Relaxed structures from a DFT study of gaseous Si(OMe)3(OCH2CF3); name: trimethoxy(2,2,2-trifluoroethoxy)silane

They can include metastable forms and fragments. An ion may have rearranged or come apart. Learned potentials proposed many of the starting structures.

The neutral form of Si(OMe)3(OCH2CF3) (5 C, 3 F, 11 H, 4 O and 1 Si atoms, singlet), relaxed in ωB97X-D3(BJ):
24
pbc="F F F"
Si -0.363 -0.26 -0.309
C -2.8 -0.943 0.563
O -1.793 0.048 0.404
H -2.424 -1.797 1.147
H -3.648 -0.488 1.096
H -3.153 -1.31 -0.416
C 1.422 -2.249 -0.112
O 0.226 -1.625 0.338
H 1.559 -3.179 0.46
H 1.359 -2.492 -1.185
H 2.294 -1.597 0.06
C -0.767 0.599 -2.809
O -0.435 -0.457 -1.92
H -0.022 1.409 -2.754
H -0.781 0.196 -3.832
H -1.762 1.016 -2.579
F 2.12 2.249 2.947
C 2.038 1.572 1.782
F 2.33 0.282 2.039
F 2.996 2.047 0.966
C 0.646 1.734 1.186
O 0.561 1.07 -0.045
H 0.476 2.814 1.044
H -0.081 1.36 1.926

The cation of Si(OMe)3(OCH2CF3) (5 C, 3 F, 11 H, 4 O and 1 Si atoms, charge +1, doublet), relaxed in ωB97X-D3(BJ):
24
pbc="F F F"
Si -0.475 -0.169 -0.285
C -2.686 -1.098 1.061
O -1.813 -0.072 0.55
H -2.253 -2.095 0.9
H -2.823 -0.919 2.135
H -3.653 -1.018 0.546
C 1.626 -1.973 -0.288
O 0.245 -1.583 -0.387
H 1.79 -2.406 0.709
H 1.816 -2.733 -1.057
H 2.289 -1.108 -0.429
C -0.531 0.663 -2.999
O -1.022 -0.128 -1.976
H 0.295 1.317 -2.694
H -0.299 -0.007 -3.854
H -1.41 1.244 -3.37
F 1.655 1.829 3.08
C 1.525 1.171 1.932
F 0.923 -0.025 2.188
F 2.741 0.897 1.442
C 0.674 1.957 0.941
O 0.432 1.159 -0.211
H 1.219 2.859 0.634
H -0.268 2.238 1.435
